Relaxed structures: Pmc21 AlInN2(100) [wurtzite (11-20)] on R-3m LiCoO2(10-14)

1 cell of AlInN2(100) on 2 of LiCoO2(10-14), with [001] along [1-210]; the film is strained by +4.4% and −2.1% in the plane and −0.3% along its normal. The learned potential PET-MAD placed the film on the substrate, for up to three pairs of terminations. DFT then relaxed up to 6 Å on each side of the interface, with the rest of the substrate held and the rest of the film rigid, and the same atoms of each slab alone.

The interface (12 Al, 18 Co, 12 In, 18 Li, 24 N and 36 O atoms), relaxed in r2SCAN+rVV10:
120
Lattice="5.6061 0 0 0 5.641 0 0 0 50.4" pbc="T T F"
Li 0.001 0.209 7.361
Li 2.804 0.209 7.361
O 1.403 1.705 7.362
O 4.207 1.705 7.362
Co 0.001 2.945 7.466
Co 2.804 2.945 7.466
O 1.403 4.269 7.479
O 4.206 4.269 7.479
O 0 3.083 9.291
O 2.803 3.083 9.291
Li 1.399 1.497 9.369
Li 4.202 1.497 9.369
Co 1.402 4.366 9.399
Co 4.205 4.366 9.399
O 0.001 0.011 9.494
O 2.804 0.011 9.494
O 1.401 4.445 11.325
O 4.205 4.445 11.325
Co 0 0.104 11.402
Co 2.803 0.104 11.402
Li 0 2.925 11.402
Li 2.803 2.925 11.402
O 1.401 1.405 11.479
O 4.205 1.405 11.479
O 0 0.197 13.314
O 2.803 0.197 13.314
Co 1.401 1.497 13.391
Co 4.205 1.497 13.391
Li 1.401 4.318 13.391
Li 4.205 4.318 13.391
O 0 2.798 13.467
O 2.803 2.798 13.467
O 1.401 1.59 15.302
O 4.205 1.59 15.302
Li 0 0.07 15.379
Li 2.803 0.07 15.379
Co 0 2.89 15.379
Co 2.803 2.89 15.379
O 1.401 4.191 15.456
O 4.205 4.191 15.456
O 0 2.983 17.29
O 2.803 2.983 17.29
Li 1.401 1.462 17.367
Li 4.205 1.462 17.367
Co 1.401 4.283 17.367
Co 4.205 4.283 17.367
O 0 5.584 17.444
O 2.803 5.584 17.444
O 1.403 4.372 19.273
O 4.204 4.376 19.271
Co 0 0.027 19.355
Co 2.804 0.029 19.356
O 4.204 1.323 19.419
Li 2.808 2.843 19.363
Li 5.603 2.849 19.368
O 1.403 1.325 19.474
O 2.81 0.113 21.261
O 5.603 0.105 21.258
Co 4.216 1.417 21.346
Li 4.186 4.188 21.318
Co 1.395 1.406 21.358
O 0.002 2.703 21.424
O 2.8 2.698 21.427
Li 1.423 4.186 21.354
O 4.257 1.481 23.219
Li 0.015 5.511 23.194
Li 2.792 5.532 23.203
O 1.468 4.099 23.327
O 1.339 1.445 23.417
Co 2.822 2.705 23.384
Co 0.026 2.9 23.389
O 4.141 4.131 23.549
Al 1.233 1.73 25.329
N 2.929 2.275 25.305
N 0.117 3.137 25.321
Al 4.03 3.709 25.361
In 1.297 4.395 26.642
In 4.102 1.027 26.651
N 0.684 0.79 26.812
N 3.481 4.635 26.843
Al 1.282 1.765 28.39
N 3.201 1.977 28.364
N 0.399 3.44 28.363
Al 4.086 3.653 28.398
In 4.095 0.883 30.009
N 0.707 0.955 30.009
In 1.292 4.533 30.009
N 3.513 4.46 30.008
Al 1.268 1.797 31.647
N 3.193 1.931 31.648
N 0.392 3.485 31.648
Al 4.073 3.618 31.648
In 4.095 0.883 33.287
N 0.707 0.955 33.287
In 1.292 4.533 33.286
N 3.513 4.46 33.286
Al 1.268 1.797 34.925
N 3.193 1.931 34.925
N 0.392 3.485 34.925
Al 4.073 3.618 34.926
In 4.095 0.883 36.565
N 0.707 0.955 36.565
In 1.292 4.533 36.564
N 3.513 4.46 36.564
Al 1.268 1.797 38.203
N 3.193 1.931 38.203
N 0.392 3.485 38.203
Al 4.073 3.618 38.203
In 4.08 0.882 39.835
N 0.699 0.97 39.833
N 3.503 4.447 39.831
In 1.278 4.535 39.834
Al 1.247 1.802 41.496
N 3.174 1.94 41.516
N 0.372 3.479 41.516
Al 4.051 3.616 41.495
In 4.189 0.772 42.99
N 0.635 0.939 43.04
N 3.436 4.479 43.037
In 1.384 4.646 42.993

The strained slab of Pmc21 AlInN2(100) [wurtzite (11-20)] alone (12 Al, 12 In and 24 N atoms), relaxed in r2SCAN+rVV10:
48
Lattice="5.6061 0 0 0 5.641 0 0 0 32" pbc="T T F"
N 3.121 1.957 7.017
N 0.319 3.447 7.017
Al 1.35 2.003 7.304
Al 4.154 3.402 7.303
In 4.069 0.853 8.585
In 1.266 4.552 8.585
N 0.679 0.951 8.702
N 3.482 4.453 8.702
Al 1.276 1.805 10.332
N 3.205 1.919 10.292
N 0.403 3.486 10.292
Al 4.08 3.6 10.332
N 0.71 0.95 11.943
In 4.097 0.878 11.943
In 1.295 4.528 11.942
N 3.516 4.455 11.942
Al 1.27 1.792 13.581
N 3.195 1.926 13.581
N 0.395 3.48 13.581
Al 4.075 3.613 13.582
N 0.71 0.95 15.22
In 4.097 0.878 15.22
In 1.295 4.528 15.22
N 3.516 4.455 15.22
Al 1.27 1.792 16.859
N 3.195 1.926 16.859
N 0.395 3.48 16.859
Al 4.075 3.613 16.859
N 0.71 0.95 18.498
In 4.097 0.878 18.498
In 1.295 4.528 18.497
N 3.516 4.455 18.497
Al 1.27 1.792 20.136
N 3.195 1.926 20.136
N 0.395 3.48 20.137
Al 4.075 3.613 20.137
In 4.083 0.877 21.768
N 0.701 0.965 21.767
N 3.506 4.442 21.765
In 1.28 4.529 21.768
Al 1.25 1.797 23.43
N 3.176 1.935 23.449
N 0.375 3.474 23.45
Al 4.054 3.611 23.429
In 4.192 0.767 24.924
In 1.387 4.641 24.926
N 0.638 0.934 24.973
N 3.439 4.474 24.97

The interface (12 Al, 18 Co, 12 In, 18 Li, 24 N and 36 O atoms), relaxed in r2SCAN+rVV10:
120
Lattice="5.6061 0 0 0 5.641 0 0 0 50.4" pbc="T T F"
Li 0.001 0.209 7.107
Li 2.804 0.209 7.107
O 1.403 1.705 7.108
O 4.207 1.705 7.108
Co 0.001 2.945 7.212
Co 2.804 2.945 7.212
O 1.403 4.269 7.225
O 4.206 4.269 7.225
O 0 3.083 9.037
O 2.803 3.083 9.037
Li 1.399 1.497 9.115
Li 4.202 1.497 9.115
Co 1.402 4.366 9.145
Co 4.205 4.366 9.145
O 0.001 0.011 9.24
O 2.804 0.011 9.24
Co 0 0.104 11.148
Co 2.803 0.104 11.148
Li 0 2.925 11.148
Li 2.803 2.925 11.148
O 1.401 4.445 11.071
O 4.205 4.445 11.071
O 1.401 1.405 11.225
O 4.205 1.405 11.225
O 0 0.197 13.06
O 2.803 0.197 13.06
Co 1.401 1.497 13.137
Co 4.205 1.497 13.137
Li 1.401 4.318 13.137
Li 4.205 4.318 13.137
O 0 2.798 13.213
O 2.803 2.798 13.213
O 1.401 1.59 15.048
O 4.205 1.59 15.048
Li 0 0.07 15.125
Li 2.803 0.07 15.125
Co 0 2.89 15.125
Co 2.803 2.89 15.125
O 1.401 4.191 15.202
O 4.205 4.191 15.202
O 0 2.983 17.036
O 2.803 2.983 17.036
Li 1.401 1.462 17.113
Li 4.205 1.462 17.113
Co 1.401 4.283 17.113
Co 4.205 4.283 17.113
O 0 5.584 17.19
O 2.803 5.584 17.19
O 1.401 4.374 19.023
O 4.201 4.373 19.023
Co 2.801 0.033 19.106
Co 5.603 0.031 19.099
Li 0 2.85 19.127
Li 2.795 2.838 19.061
O 1.397 1.33 19.191
O 4.203 1.331 19.185
O 2.803 0.116 21.001
O 5.596 0.121 20.998
Co 1.394 1.408 21.116
Co 4.2 1.422 21.108
Li 1.401 4.248 21.127
Li 4.183 4.211 21.097
O 2.794 2.671 21.189
O 5.603 2.727 21.231
Li 5.522 5.442 22.837
O 1.39 1.488 23.018
O 4.203 1.505 23.004
Co 2.769 2.889 23.02
Co 0.023 2.792 23.233
O 4.188 4.05 23.235
O 1.394 4.099 23.211
Li 2.971 5.568 23.482
In 0.866 0.483 25.326
N 0.116 2.476 25.252
In 3.638 2.302 25.402
N 2.914 0.366 25.481
Al 0.744 3.32 26.852
N 2.655 3.444 26.906
N 5.467 4.987 26.851
Al 3.54 5.11 26.941
In 0.778 0.369 28.537
In 3.569 2.36 28.547
N 0.184 2.456 28.512
N 2.99 0.292 28.594
Al 0.754 3.268 30.182
N 2.679 3.402 30.182
N 5.485 4.955 30.182
Al 3.559 5.089 30.183
N 3 0.29 31.82
In 0.779 0.363 31.821
N 0.194 2.426 31.821
In 3.582 2.354 31.821
Al 0.754 3.268 33.46
N 2.679 3.402 33.46
N 5.485 4.955 33.46
Al 3.559 5.089 33.46
N 3 0.29 35.098
In 0.779 0.363 35.099
N 0.194 2.426 35.099
In 3.582 2.354 35.099
Al 0.754 3.268 36.737
N 2.679 3.402 36.737
N 5.485 4.955 36.738
Al 3.559 5.089 36.738
N 3 0.29 38.376
In 0.779 0.363 38.376
N 0.194 2.426 38.377
In 3.582 2.354 38.377
Al 0.761 3.28 39.982
N 2.692 3.394 40.024
N 5.497 4.965 40.025
Al 3.566 5.078 39.981
N 2.964 0.295 41.612
N 0.159 2.424 41.614
In 0.743 0.391 41.733
In 3.545 2.328 41.734
Al 0.825 3.482 43.001
Al 3.631 4.879 42.999
N 2.595 3.439 43.289
N 5.4 4.923 43.291

The strained slab of Pmc21 AlInN2(100) [wurtzite (11-20)] alone (12 Al, 12 In and 24 N atoms), relaxed in r2SCAN+rVV10:
48
Lattice="5.6061 0 0 0 5.641 0 0 0 32" pbc="T T F"
N 2.894 0.282 7.03
N 0.091 2.363 7.029
In 0.832 0.422 7.053
In 3.635 2.224 7.054
N 2.622 3.379 8.546
N 5.425 4.907 8.546
Al 0.697 3.231 8.57
Al 3.5 5.055 8.57
N 2.955 0.242 10.243
In 0.735 0.323 10.219
In 3.537 2.322 10.22
N 0.151 2.403 10.242
Al 0.721 3.232 11.864
N 2.646 3.366 11.864
N 5.452 4.92 11.864
Al 3.526 5.053 11.864
In 0.745 0.327 13.502
N 2.966 0.254 13.502
In 3.548 2.318 13.503
N 0.16 2.39 13.503
Al 0.721 3.232 15.141
N 2.646 3.366 15.141
N 5.452 4.92 15.142
Al 3.526 5.053 15.142
In 0.745 0.327 16.78
N 2.966 0.254 16.78
In 3.548 2.318 16.781
N 0.16 2.39 16.781
Al 0.721 3.232 18.419
N 2.646 3.366 18.419
N 5.452 4.92 18.419
Al 3.526 5.053 18.419
In 0.745 0.327 20.058
N 2.966 0.254 20.057
In 3.548 2.318 20.058
N 0.16 2.39 20.058
Al 0.728 3.244 21.664
N 2.658 3.359 21.706
N 5.463 4.929 21.707
Al 3.532 5.042 21.663
N 2.93 0.259 23.294
N 0.125 2.388 23.295
In 0.709 0.355 23.414
In 3.512 2.292 23.415
Al 0.792 3.446 24.683
Al 3.597 4.843 24.681
N 2.562 3.403 24.971
N 5.366 4.887 24.973
